Relaxed structures: Fm-3m Pd(111) on Fm-3m Rb2Se(111)

4 cells of Pd(111) on 1 of Rb2Se(111), with [01-1] along [10-1]; the film is strained by +2.5% and +2.5% in the plane and −2.2% along its normal. The learned potential PET-MAD placed the film on the substrate, for up to three pairs of terminations. DFT then relaxed up to 6 Å on each side of the interface, with the rest of the substrate held and the rest of the film rigid, and the same atoms of each slab alone.

The interface (Pd24Rb8Se4), relaxed in r2SCAN+rVV10:
36
Lattice="5.6517 0 0 -2.8258 4.8945 0 0 0 40.96" pbc="T T F"
Rb -0.002 3.27 6.522
Se -0.003 0.01 7.694
Rb 2.827 1.638 8.901
Rb 0 0 11.196
Se 2.826 1.632 12.35
Rb 0 3.263 13.504
Rb 2.826 1.632 15.811
Se 0 3.263 16.965
Rb 0 0 18.118
Rb 2.844 1.647 20.674
Rb 0.018 3.277 20.757
Se 0.018 0.016 21.414
Pd 1.439 0.847 23.474
Pd 4.249 0.843 23.475
Pd 2.841 3.273 23.473
Pd 0.018 3.286 23.665
Pd 2.85 1.651 25.659
Pd 0.024 1.63 25.762
Pd -1.411 4.111 25.764
Pd 1.455 4.109 25.762
Pd 0.013 0.026 27.933
Pd 2.841 0.037 27.913
Pd -1.409 2.467 27.913
Pd 1.439 2.466 27.913
Pd 1.421 0.845 30.091
Pd 4.247 0.845 30.091
Pd 0.009 3.292 30.091
Pd 2.834 3.292 30.091
Pd 0.01 1.66 32.262
Pd 2.836 1.66 32.262
Pd -1.403 4.108 32.262
Pd 1.423 4.108 32.262
Pd 0.009 0.032 34.459
Pd 2.835 0.032 34.459
Pd -1.404 2.479 34.459
Pd 1.422 2.479 34.459

The strained slab of Fm-3m Pd(111) alone (Pd24), relaxed in r2SCAN+rVV10:
24
Lattice="5.6517 0 0 -2.8258 4.8945 0 0 0 24" pbc="T T F"
Pd 1.437 0.844 6.548
Pd 4.261 0.847 6.548
Pd 0.022 3.291 6.547
Pd 2.849 3.293 6.548
Pd 0.02 1.659 8.746
Pd 2.845 1.659 8.746
Pd -1.395 4.106 8.746
Pd 1.431 4.107 8.745
Pd 0.018 0.026 10.913
Pd 2.844 0.025 10.914
Pd -1.395 2.473 10.914
Pd 1.432 2.473 10.914
Pd 1.432 0.841 13.085
Pd 4.258 0.841 13.085
Pd 0.019 3.288 13.085
Pd 2.845 3.288 13.085
Pd 0.021 1.656 15.256
Pd 2.846 1.656 15.256
Pd -1.392 4.103 15.256
Pd 1.434 4.103 15.256
Pd 0.02 0.027 17.453
Pd 2.845 0.027 17.453
Pd -1.393 2.475 17.453
Pd 1.432 2.475 17.453
